Zr2Se3 (R-3)

This crystal was modelled from Hf2Se3 (R-3; itself a constructed crystal) by replacing Hf by Zr.

The geometry is from r2SCAN (VASP, 450 eV cutoff) under symmetry constraints. Values from PBEsol (GPAW) and the machine-learned potential PET-MAD-S 1.6 follow a separate relaxation.

Computing times, on virtual CPUs of a shared Intel Xeon server
Method | k-points | One run
r2SCAN (VASP) | 6×6×6 | not given
r2SCAN (GPAW) | 6×6×6 | 6.6 min on 8 CPUs
PBEsol (GPAW) | 6×6×6 | 2.8 min on 6 CPUs
MS-B86bl (VASP) | 6×6×6 | not given
SCAN (VASP) | 6×6×6 | not given
PET-MAD-S 1.6 | n/a | under 1 s on 1 CPU
One run is the wall time to compute the 10-atom cell from scratch, at fixed geometry with those k-points, plus any analysis of its bands, orbitals and charges, which differs between methods.

The density of states is a broadened average over interpolated bands, and can be 20% or more from the value at the Fermi level itself.

The crystal is trigonal (R-3). Its primitive cell in JSON:
{"lattice_angstrom": [[3.2707, 1.8883, 6.4038], [-3.2707, 1.8883, 6.4038], [0.0, -3.7767, 6.4038]], "species": ["Se", "Se", "Se", "Se", "Se", "Se", "Zr", "Zr", "Zr", "Zr"], "fractional": [[0.2594, 0.58, 0.9176], [0.7406, 0.42, 0.0824], [0.58, 0.9176, 0.2594], [0.42, 0.0824, 0.7406], [0.9176, 0.2594, 0.58], [0.0824, 0.7406, 0.42], [0.0, 0.0, 0.0], [0.5, 0.5, 0.5], [0.8351, 0.8351, 0.8351], [0.1649, 0.1649, 0.1649]]}

At 0 K, PET-MAD-S 1.6 finds no imaginary vibration in a supercell of 80 atoms.

Property | r2SCAN | PBEsol | PET-MAD-S 1.6
Formation energy (eV/atom) | −1.573 | −1.411 | −1.595
Volume per atom (Å³) | 23.73 | 22.56 | 23.93
Bulk modulus (GPa) | n/a | n/a | 65
Density of states at E_F (states/eV per atom) | 0.42 | 0.43 | n/a

It has no band gap in r2SCAN, and the states at the Fermi level are mainly Zr d.